Relaxed surfaces of Fe2O3 (C2/m)

Miller indices refer to the conventional cell with roughly a = 12.4 Å, b = 3.1 Å, c = 5.9 Å, beta = 103.8°. A slab's termination, or an adsorbate's site, needn't be the most stable one. Unless it was free, the lattice is the bulk crystal's, which may come from another functional.

A (100) slab (8 Fe and 12 O atoms), relaxed in r2SCAN:
20
Lattice="3.0388 0 0 0 5.8855 0 0 0 24.4503" pbc="T T F"
O 0 0.066 7.145
O 0 2.648 7.163
Fe 1.519 1.355 7.393
Fe 0 4.305 7.996
O 1.519 4.318 9.142
O 1.519 1.334 9.268
Fe 0 1.344 10.374
Fe 1.519 4.229 11.055
O 0 2.973 11.187
O 0 5.624 11.295
O 1.519 4.377 13.155
O 1.519 1.142 13.263
Fe 0 5.772 13.395
Fe 1.519 2.771 14.076
O 0 2.781 15.182
O 0 5.682 15.309
Fe 1.519 5.696 16.455
Fe 0 2.76 17.057
O 1.519 1.467 17.287
O 1.519 4.049 17.306

A (100) slab with H2O added as an adsorbate (16 Fe, 2 H and 25 O atoms), relaxed in r2SCAN with the first 26 atoms held:
43
Lattice="-6.0776 0 0 -3.0388 -5.8855 0 0 0 24.4503" pbc="T T F"
O -6.078 -5.819 5.895
O -3.039 -5.819 5.895
O -6.078 -3.237 5.913
O -3.039 -3.237 5.913
Fe -7.597 -4.531 6.143
Fe -4.558 -4.531 6.143
Fe -6.078 -1.581 6.746
Fe -3.039 -1.581 6.746
O -4.558 -1.567 7.892
O -1.519 -1.567 7.892
O -7.597 -4.552 8.018
O -4.558 -4.552 8.018
Fe -6.078 -4.542 9.124
Fe -3.039 -4.542 9.124
Fe -4.558 -1.657 9.805
Fe -1.519 -1.657 9.805
O -6.078 -2.912 9.937
O -3.039 -2.912 9.937
O -6.078 -0.261 10.045
O -3.039 -0.261 10.045
O -4.558 -1.509 11.905
O -1.519 -1.509 11.905
O -7.597 -4.744 12.013
O -4.558 -4.744 12.013
Fe -6.078 -0.114 12.145
Fe -3.039 -0.114 12.145
Fe -7.612 -3.114 12.838
Fe -4.54 -3.114 12.836
O -6.074 -3.103 13.92
O -3.039 -3.105 13.977
O -6.079 -0.2 14.053
O -3.042 -0.21 14.053
Fe -4.56 -0.192 15.192
Fe -1.521 -0.187 15.187
Fe -6.07 -3.126 15.784
Fe -2.999 -3.125 15.884
O -7.569 -4.432 16.034
O -4.587 -4.439 16.062
O -4.593 -1.815 16.086
O -1.496 -1.82 16.052
H -3.809 -3.923 18.136
O -3.226 -3.151 18.123
H -3.829 -2.395 18.153

A (100) slab with H2O added as an adsorbate (16 Fe, 2 H and 25 O atoms), relaxed in r2SCAN with the first 26 atoms held:
43
Lattice="-6.0776 0 0 -3.0388 -5.8855 0 0 0 24.4503" pbc="T T F"
O -6.078 -5.819 5.895
O -3.039 -5.819 5.895
O -6.078 -3.237 5.913
O -3.039 -3.237 5.913
Fe -7.597 -4.531 6.143
Fe -4.558 -4.531 6.143
Fe -6.078 -1.581 6.746
Fe -3.039 -1.581 6.746
O -4.558 -1.567 7.892
O -1.519 -1.567 7.892
O -7.597 -4.552 8.018
O -4.558 -4.552 8.018
Fe -6.078 -4.542 9.124
Fe -3.039 -4.542 9.124
Fe -4.558 -1.657 9.805
Fe -1.519 -1.657 9.805
O -6.078 -2.912 9.937
O -3.039 -2.912 9.937
O -6.078 -0.261 10.045
O -3.039 -0.261 10.045
O -4.558 -1.509 11.905
O -1.519 -1.509 11.905
O -7.597 -4.744 12.013
O -4.558 -4.744 12.013
Fe -6.078 -0.114 12.145
Fe -3.039 -0.114 12.145
Fe -7.592 -3.112 12.821
Fe -4.553 -3.115 12.821
O -6.072 -3.108 13.922
O -3.034 -3.099 13.922
O -6.091 -0.203 14.067
O -3.036 -0.202 14.063
Fe -4.561 -0.189 15.192
Fe -1.533 -0.189 15.245
Fe -6.068 -3.123 15.792
Fe -3.029 -3.129 15.791
O -7.605 -4.423 16.048
O -4.541 -4.393 16.012
O -1.501 -1.863 16.031
O -4.565 -1.833 16.067
H -6.763 -5.317 17.887
H -3.717 -0.94 17.852
O -3.137 -0.185 18.009

A (100) slab with H2O added as an adsorbate (16 Fe, 2 H and 25 O atoms), relaxed in r2SCAN with the first 26 atoms held:
43
Lattice="-6.0776 0 0 -3.0388 -5.8855 0 0 0 24.4503" pbc="T T F"
O -6.078 -5.819 5.895
O -3.039 -5.819 5.895
O -6.078 -3.237 5.913
O -3.039 -3.237 5.913
Fe -7.597 -4.531 6.143
Fe -4.558 -4.531 6.143
Fe -6.078 -1.581 6.746
Fe -3.039 -1.581 6.746
O -4.558 -1.567 7.892
O -1.519 -1.567 7.892
O -7.597 -4.552 8.018
O -4.558 -4.552 8.018
Fe -6.078 -4.542 9.124
Fe -3.039 -4.542 9.124
Fe -4.558 -1.657 9.805
Fe -1.519 -1.657 9.805
O -6.078 -2.912 9.937
O -3.039 -2.912 9.937
O -6.078 -0.261 10.045
O -3.039 -0.261 10.045
O -4.558 -1.509 11.905
O -1.519 -1.509 11.905
O -7.597 -4.744 12.013
O -4.558 -4.744 12.013
Fe -6.078 -0.114 12.145
Fe -3.039 -0.114 12.145
Fe -7.601 -3.114 12.825
Fe -4.554 -3.115 12.826
O -6.078 -3.12 13.922
O -3.038 -3.106 13.936
O -6.079 -0.193 14.061
O -3.038 -0.194 14.062
Fe -4.557 -0.184 15.207
Fe -1.522 -0.183 15.213
Fe -6.076 -3.117 15.792
Fe -3.039 -3.104 15.815
O -4.578 -1.843 16.021
O -1.5 -1.845 16.023
O -7.607 -4.418 16.069
O -4.544 -4.414 16.063
H -6.816 -5.364 17.88
H -5.31 -5.42 18.014
O -3.06 -0.076 18.121

A (100) slab (16 Fe and 24 O atoms), relaxed in r2SCAN with the first 26 atoms held:
40
Lattice="-6.0776 0 0 -3.0388 -5.8855 0 0 0 24.4503" pbc="T T F"
O -6.078 -5.819 5.895
O -3.039 -5.819 5.895
O -6.078 -3.237 5.913
O -3.039 -3.237 5.913
Fe -7.597 -4.531 6.143
Fe -4.558 -4.531 6.143
Fe -6.078 -1.581 6.746
Fe -3.039 -1.581 6.746
O -4.558 -1.567 7.892
O -1.519 -1.567 7.892
O -7.597 -4.552 8.018
O -4.558 -4.552 8.018
Fe -6.078 -4.542 9.124
Fe -3.039 -4.542 9.124
Fe -4.558 -1.657 9.805
Fe -1.519 -1.657 9.805
O -6.078 -2.912 9.937
O -3.039 -2.912 9.937
O -6.078 -0.261 10.045
O -3.039 -0.261 10.045
O -4.558 -1.509 11.905
O -1.519 -1.509 11.905
O -7.597 -4.744 12.013
O -4.558 -4.744 12.013
Fe -6.078 -0.114 12.145
Fe -3.039 -0.114 12.145
Fe -7.595 -3.114 12.828
Fe -4.554 -3.114 12.829
O -6.075 -3.105 13.933
O -3.035 -3.105 13.935
O -6.08 -0.206 14.059
O -3.041 -0.202 14.059
Fe -4.56 -0.191 15.207
Fe -1.522 -0.19 15.206
Fe -6.072 -3.127 15.808
Fe -3.032 -3.126 15.812
O -7.597 -4.421 16.04
O -4.56 -4.421 16.04
O -4.558 -1.837 16.058
O -1.518 -1.837 16.057
